Relaxed structures from a DFT study of cleavage through a sheet of interstitial H in the (10-10) plane of AlN (P63mc); wurtzite structure, 1.62 H per nm² or 1 per 4 primitive cells of the plane, neutral cell, cut between atomic planes 1.79 Å apart, with Al and N outermost on both sides

They can include metastable forms, forms that only their symmetry keeps from distorting, and reference structures, such as a clean host or a free molecule. Many lattices were held, and may come from another functional. Learned potentials proposed many of the starting structures, and made any amorphous part.

A slab (32 Al, 1 H and 32 N atoms), relaxed in r2SCAN with the first 16 atoms held:
65
Lattice="6.2097 -4.9754 0 6.2097 4.9754 0 0 0 21.5" pbc="T T F"
N 6.209 -4.375 9.835
Al 3.104 -2.476 9.835
Al 6.209 -2.476 9.835
Al 9.314 -2.476 9.835
N 3.104 0.6 9.835
N 6.209 0.6 9.835
N 9.314 0.6 9.835
Al 6.209 2.499 9.835
Al 6.209 -4.964 11.628
N 3.104 -1.887 11.628
N 6.209 -1.887 11.628
N 9.314 -1.887 11.628
Al 3.104 0.011 11.628
Al 6.209 0.011 11.628
Al 9.314 0.011 11.628
N 6.209 3.088 11.628
N 3.104 -2.385 6.313
N 6.209 -2.384 6.313
N 9.314 -2.385 6.313
N 6.209 2.59 6.313
Al 6.209 -4.113 6.566
Al 3.104 0.862 6.567
Al 6.209 0.862 6.568
Al 9.314 0.862 6.567
Al 4.657 -1.794 7.03
Al 7.762 -1.794 7.03
Al 4.657 3.182 7.029
Al 7.761 3.182 7.029
N 1.552 0.099 7.104
N 4.656 0.099 7.105
N 7.762 0.099 7.105
N 10.867 0.099 7.104
N 4.656 -1.899 8.987
N 7.762 -1.899 8.987
Al 1.552 -0.028 9.016
Al 4.657 -0.029 9.018
Al 7.761 -0.029 9.018
Al 10.866 -0.028 9.016
N 4.657 3.077 8.988
N 7.761 3.077 8.988
Al 4.668 -2.478 12.5
Al 7.75 -2.478 12.5
N 1.54 0.599 12.514
N 4.653 0.597 12.503
N 7.766 0.597 12.503
N 10.879 0.599 12.514
Al 4.651 2.482 12.483
Al 7.767 2.482 12.483
N 4.665 -1.871 14.305
N 7.753 -1.871 14.305
Al 1.595 0.039 14.339
Al 10.824 0.039 14.339
N 4.656 3.121 14.337
N 7.762 3.121 14.337
Al 4.648 0.023 14.38
Al 7.771 0.023 14.38
Al 6.209 2.342 14.93
Al 3.083 2.391 14.996
Al 9.335 2.391 14.996
N 3.102 0.629 15.149
N 6.209 0.6 15.125
N 9.317 0.629 15.149
N 6.209 -4.329 15.164
Al 6.209 -2.405 15.246
H 6.209 -4.625 16.141

A slab (32 Al, 1 H and 32 N atoms, net moment 1 μB), relaxed in r2SCAN with the first 16 atoms held:
65
Lattice="6.2097 -4.9754 0 6.2097 4.9754 0 0 0 21.5" pbc="T T F"
N 6.209 -4.375 9.835
Al 3.104 -2.476 9.835
Al 6.209 -2.476 9.835
Al 9.314 -2.476 9.835
N 3.104 0.6 9.835
N 6.209 0.6 9.835
N 9.314 0.6 9.835
Al 6.209 2.499 9.835
Al 6.209 -4.964 11.628
N 3.104 -1.887 11.628
N 6.209 -1.887 11.628
N 9.314 -1.887 11.628
Al 3.104 0.011 11.628
Al 6.209 0.011 11.628
Al 9.314 0.011 11.628
N 6.209 3.088 11.628
N 3.104 -2.383 6.312
N 6.209 -2.383 6.314
N 9.314 -2.383 6.312
N 6.209 2.592 6.314
Al 6.209 -4.112 6.567
Al 3.105 0.864 6.567
Al 6.209 0.864 6.569
Al 9.313 0.864 6.567
Al 4.656 -1.792 7.029
Al 7.762 -1.792 7.029
Al 4.657 3.184 7.029
Al 7.762 3.184 7.029
N 1.552 0.101 7.105
N 4.656 0.1 7.105
N 7.762 0.1 7.105
N 10.866 0.101 7.105
N 4.657 -1.899 8.986
N 7.762 -1.899 8.986
Al 1.552 -0.028 9.017
Al 4.657 -0.029 9.019
Al 7.761 -0.029 9.019
Al 10.866 -0.028 9.017
N 4.657 3.077 8.987
N 7.761 3.077 8.987
Al 4.671 -2.477 12.505
Al 7.747 -2.477 12.505
N 1.54 0.599 12.511
N 4.652 0.596 12.504
N 7.766 0.596 12.504
N 10.878 0.599 12.511
Al 4.651 2.48 12.479
Al 7.768 2.48 12.479
N 4.667 -1.878 14.31
N 7.751 -1.878 14.31
Al 1.592 0.04 14.336
Al 10.826 0.04 14.336
N 4.657 3.12 14.33
N 7.762 3.12 14.33
Al 4.651 0.014 14.383
Al 7.767 0.014 14.383
Al 6.209 2.339 14.918
Al 3.086 2.382 14.969
Al 9.332 2.382 14.969
N 3.103 0.624 15.149
N 6.209 0.603 15.124
N 9.315 0.624 15.149
N 6.209 -4.341 15.157
Al 6.209 -2.409 15.292
H 6.209 -4.638 16.134

A periodic cell of the crystal with a sheet of the guest (32 Al, 1 H and 32 N atoms), relaxed in r2SCAN with its height free:
65
Lattice="6.2097 -4.9754 0 6.2097 4.9754 0 0 0 10.8021" pbc="T T T"
N 9.305 -1.892 0.85
N 6.208 3.083 0.85
Al 6.204 -4.953 0.856
N 3.1 -1.879 0.915
N 6.203 -1.879 0.915
Al 3.091 -0.001 0.91
Al 6.212 -0.001 0.91
Al 9.309 0.022 0.856
Al 4.651 -2.485 1.789
Al 7.759 -2.479 1.784
N 1.539 0.6 1.786
N 4.651 0.61 1.779
N 7.764 0.6 1.786
N 10.861 0.591 1.771
Al 4.651 2.508 1.764
Al 7.754 2.496 1.784
N 4.651 -1.89 3.584
N 7.761 -1.887 3.573
Al 1.541 0.011 3.573
Al 4.651 0.015 3.577
Al 7.762 0.011 3.573
Al 10.861 0.011 3.569
N 4.651 3.089 3.561
N 7.751 3.088 3.573
N 6.203 -4.383 4.473
Al 6.211 -2.485 4.47
Al 9.311 -2.471 4.467
N 3.093 0.607 4.465
N 6.21 0.607 4.465
N 9.309 0.592 4.473
Al 6.201 2.505 4.467
Al 9.301 2.49 4.47
Al 3.07 -0.001 6.247
Al 6.233 -0.001 6.247
Al 6.187 -4.954 6.278
N 3.059 -1.879 6.253
N 6.243 -1.879 6.253
N 9.332 -1.891 6.273
Al 9.326 0.022 6.278
N 6.181 3.085 6.273
Al 4.651 -2.375 7.113
N 4.651 0.497 7.116
N 10.861 0.717 7.109
Al 4.651 2.387 7.117
Al 7.774 -2.476 7.172
N 1.539 0.601 7.176
N 7.763 0.601 7.176
Al 7.738 2.499 7.172
N 4.651 -1.916 8.967
N 7.808 -1.882 8.964
H 10.861 -1.239 8.968
Al 1.494 0.006 8.971
Al 7.809 0.006 8.971
Al 4.651 0.054 8.97
Al 10.861 0.514 8.971
N 4.651 2.551 8.97
N 7.704 3.093 8.964
N 6.25 -4.25 9.912
Al 3.053 -2.366 9.906
Al 6.25 -2.366 9.906
N 3.052 0.486 9.903
N 6.251 0.486 9.903
N 9.262 0.725 9.912
Al 3.056 2.376 9.903
Al 6.246 2.376 9.903

A periodic cell of the crystal with a sheet of the guest (32 Al, 1 H and 32 N atoms), relaxed in r2SCAN with its height free:
65
Lattice="6.2097 -4.9754 0 6.2097 4.9754 0 0 0 10.7708" pbc="T T T"
H 1.53 -0.711 0.017
N 3.098 -1.928 0.922
N 6.19 -1.889 0.914
N 9.29 -1.889 0.914
Al 0.01 -0.005 0.896
Al 3.05 -0.005 0.896
Al 6.18 0.007 0.915
Al 9.3 0.007 0.915
N 6.173 3.047 0.922
Al 4.655 -2.498 1.818
Al 7.74 -2.465 1.819
N 4.617 0.58 1.808
N 7.74 0.582 1.814
N 10.863 0.58 1.808
Al 4.615 2.477 1.818
Al 7.74 2.474 1.816
N 1.53 0.624 1.854
N 4.639 -1.902 3.607
N 7.74 -1.892 3.616
Al 1.53 0.002 3.623
Al 4.63 -0.002 3.604
Al 7.74 0.003 3.609
Al 10.85 -0.002 3.604
N 4.631 3.074 3.607
N 7.74 3.077 3.604
N 6.186 -4.388 4.514
Al 6.189 -2.489 4.51
Al 9.291 -2.489 4.51
N 3.084 0.588 4.514
N 6.185 0.59 4.5
N 9.295 0.59 4.5
Al 6.185 2.488 4.501
Al 9.295 2.488 4.501
N 3.084 -1.897 6.294
N 6.189 -1.9 6.302
N 9.291 -1.9 6.302
Al 3.081 0.002 6.308
Al 6.188 -0.001 6.293
Al 9.292 -0.001 6.293
Al 12.399 0.002 6.308
N 6.187 3.078 6.294
Al 4.633 -2.486 7.194
Al 7.74 -2.492 7.203
N 1.53 0.584 7.214
N 4.64 0.592 7.192
N 7.74 0.588 7.189
N 10.84 0.592 7.192
Al 4.637 2.49 7.194
Al 7.74 2.484 7.178
N 4.627 -1.889 8.987
N 7.74 -1.888 8.99
Al 1.53 0 9.027
Al 4.643 0.007 8.982
Al 7.74 0.006 8.986
Al 10.837 0.007 8.982
N 4.643 3.087 8.987
N 7.74 3.053 8.974
N 6.154 -4.348 9.872
Al 6.184 -2.462 9.888
Al 9.296 -2.462 9.888
N 3.116 0.628 9.872
N 6.19 0.585 9.887
N 9.29 0.585 9.887
Al 6.184 2.477 9.886
Al 9.296 2.477 9.886

A periodic cell of the crystal with a sheet of the guest (32 Al, 1 H and 32 N atoms), relaxed in r2SCAN with its height free:
65
Lattice="6.2097 -4.9754 0 6.2097 4.9754 0 0 0 10.7841" pbc="T T T"
Al 6.208 -4.973 0.885
N 3.106 -1.862 0.899
N 6.211 -1.896 0.885
Al 3.106 0.031 0.903
Al 6.214 0.003 0.885
Al 9.316 -0.003 0.888
N 6.211 3.08 0.885
N 9.316 -1.941 0.959
Al 4.655 -2.477 1.783
Al 7.748 -2.494 1.807
N 1.541 0.589 1.793
N 4.671 0.589 1.793
N 7.768 0.594 1.779
N 10.863 0.594 1.779
Al 4.673 2.481 1.807
Al 7.767 2.498 1.783
N 4.656 -1.897 3.58
N 7.755 -1.892 3.592
Al 1.551 0.001 3.584
Al 4.66 0.001 3.584
Al 7.763 0.005 3.579
Al 10.868 0.005 3.579
N 4.666 3.084 3.592
N 7.765 3.078 3.58
N 6.208 -4.381 4.479
Al 3.106 -2.484 4.481
Al 6.205 -2.483 4.482
Al 9.316 -2.481 4.477
N 3.106 0.593 4.478
N 6.213 0.594 4.479
N 9.316 0.593 4.478
Al 6.216 2.493 4.482
Al 6.209 -4.969 6.272
N 3.106 -1.894 6.275
N 6.205 -1.891 6.268
N 9.316 -1.89 6.273
Al 3.106 0.005 6.273
Al 6.212 0.006 6.272
Al 9.316 0.009 6.273
N 6.216 3.085 6.268
Al 4.659 -2.474 7.178
Al 7.757 -2.484 7.159
N 1.552 0.596 7.165
N 4.659 0.596 7.165
N 7.763 0.598 7.176
N 10.868 0.598 7.176
Al 4.665 2.491 7.159
Al 7.763 2.502 7.178
N 7.727 -1.92 8.946
N 4.694 3.056 8.946
N 4.666 -1.857 8.963
Al 1.54 0.033 8.964
Al 4.671 0.033 8.964
Al 7.763 0.007 8.966
Al 10.868 0.007 8.966
N 7.755 3.119 8.963
N 6.197 -4.378 9.877
Al 6.195 -2.479 9.871
Al 3.106 -2.354 9.871
N 3.106 0.586 9.875
N 6.224 0.598 9.877
N 9.316 0.744 9.856
Al 3.106 2.478 9.881
Al 6.226 2.497 9.871
H 9.316 -0.843 9.972

A periodic cell of the crystal with a sheet of the guest (32 Al, 1 H and 32 N atoms, net moment 1 μB), relaxed in r2SCAN with its height free:
65
Lattice="6.2097 -4.9754 0 6.2097 4.9754 0 0 0 10.7708" pbc="T T T"
H 1.533 -0.781 0.011
N 3.099 -1.924 0.913
N 6.192 -1.895 0.906
N 9.293 -1.895 0.906
Al 3.068 -0.002 0.897
Al 6.185 0.002 0.907
Al 9.3 0.002 0.907
N 6.177 3.052 0.913
Al 6.208 4.974 0.897
Al 4.654 -2.497 1.81
Al 7.743 -2.475 1.81
N 1.533 0.612 1.835
N 4.628 0.581 1.803
N 7.743 0.58 1.807
N 10.858 0.581 1.803
Al 4.623 2.478 1.81
Al 7.743 2.473 1.811
N 4.642 -1.903 3.6
N 7.743 -1.896 3.606
Al 1.533 -0.001 3.61
Al 4.635 -0.004 3.598
Al 7.743 -0.001 3.602
Al 10.851 -0.004 3.598
N 4.634 3.072 3.6
N 7.743 3.074 3.598
N 6.19 -4.39 4.504
Al 6.192 -2.492 4.501
Al 9.294 -2.492 4.501
N 3.086 0.585 4.504
N 6.189 0.587 4.494
N 9.297 0.587 4.494
Al 6.188 2.485 4.495
Al 9.298 2.485 4.495
N 3.087 -1.9 6.287
N 6.191 -1.902 6.293
N 9.295 -1.902 6.293
Al 3.085 -0.001 6.297
Al 6.191 -0.004 6.287
Al 9.295 -0.004 6.287
Al 12.401 -0.001 6.297
N 6.189 3.075 6.287
Al 4.637 -2.489 7.187
Al 7.743 -2.491 7.193
N 1.533 0.585 7.199
N 4.642 0.588 7.185
N 7.743 0.585 7.183
N 10.844 0.588 7.185
Al 4.639 2.486 7.187
Al 7.743 2.482 7.173
N 4.633 -1.894 8.979
N 7.743 -1.895 8.983
Al 1.533 0.001 9.003
Al 4.643 0.002 8.977
Al 7.743 0.001 8.979
Al 10.843 0.002 8.977
N 4.643 3.082 8.979
N 7.743 3.055 8.967
N 6.166 -4.361 9.869
Al 6.187 -2.473 9.88
Al 9.298 -2.473 9.88
N 3.11 0.615 9.869
N 6.192 0.582 9.88
N 9.294 0.582 9.88
Al 6.185 2.475 9.877
Al 9.301 2.475 9.877
